Relaxed structures: In0.9375Ga0.0625As/In0.6875Ga0.3125As on InAs(001)

Each layer is strained to the substrate's lattice, and an alloy is one quasirandom cell.

A superlattice of the two layers (As48Ga7In41), relaxed in r2SCAN:
96
Lattice="8.6069 0 0 0 8.6069 0 0 0 35.5137" pbc="T T T"
In 0.012 4.292 0.745
In 0.013 0.009 0.803
In 4.292 0.009 0.816
In 4.293 4.292 0.799
As 2.149 0.019 2.334
As 6.46 0.007 2.299
As 2.138 4.282 2.307
As 6.469 4.295 2.273
In 6.461 2.157 3.81
In 2.149 6.448 3.802
In 6.461 6.449 3.786
In 2.149 2.157 3.869
As 4.31 6.452 5.297
As 8.603 6.453 5.304
As 4.332 2.153 5.354
As 8.582 2.152 5.362
In 4.332 4.327 6.84
In 8.581 4.328 6.842
In 4.332 8.581 6.842
In 8.582 8.581 6.845
As 2.153 4.303 8.303
As 2.153 8.605 8.313
As 6.457 4.404 8.399
As 6.458 8.504 8.409
In 2.15 2.157 9.81
In 6.46 2.156 9.812
In 2.15 6.448 9.809
Ga 6.459 6.447 9.81
As 4.406 6.445 11.209
As 8.506 6.437 11.223
As 0 2.167 11.32
As 4.305 2.158 11.305
In 4.328 4.329 12.783
In 8.582 4.329 12.822
In 4.329 8.578 12.752
In 8.584 8.579 12.757
As 2.155 8.578 14.229
As 2.172 4.328 14.297
As 6.455 8.601 14.285
As 6.434 4.308 14.353
In 2.175 2.119 15.752
In 6.434 2.12 15.819
In 2.175 6.485 15.812
In 6.434 6.485 15.833
As 4.285 2.037 17.342
As 0.021 2.133 17.261
As 0.008 6.473 17.295
As 4.297 6.566 17.374
In 0.012 4.292 18.749
In 4.293 4.291 18.742
In 0.011 0.011 18.813
Ga 4.296 0.008 18.779
As 2.274 0.007 20.225
As 6.337 0.019 20.196
As 6.453 4.283 20.22
As 2.155 4.297 20.253
In 6.412 6.449 21.688
In 2.198 6.451 21.745
In 2.196 2.157 21.764
In 6.411 2.158 21.755
As 8.604 2.146 23.214
As 8.584 6.465 23.158
As 4.306 2.26 23.341
As 4.332 6.352 23.287
Ga 4.323 4.33 24.721
In 8.578 4.33 24.699
In 4.327 8.588 24.7
In 8.577 8.585 24.691
As 2.253 4.406 26.09
As 2.148 8.511 26.145
As 6.452 0.004 26.234
As 6.345 4.307 26.178
In 2.185 2.161 27.507
Ga 6.414 2.154 27.522
Ga 2.188 6.457 27.493
Ga 6.419 6.458 27.509
As 0.001 6.431 28.747
As 8.504 2.178 28.834
As 4.303 6.544 28.87
As 4.398 2.065 28.957
In 4.326 4.329 30.337
In 8.581 4.331 30.328
Ga 4.327 8.586 30.308
In 8.585 8.583 30.272
As 2.244 8.604 31.676
As 6.363 8.579 31.729
As 2.148 4.305 31.798
As 6.456 4.326 31.857
In 2.173 2.119 33.254
In 6.436 2.116 33.273
In 2.173 6.487 33.262
In 6.436 6.488 33.33
As 0.008 2.123 34.754
As 4.297 2.142 34.798
As 0.021 6.482 34.784
As 4.283 6.463 34.828
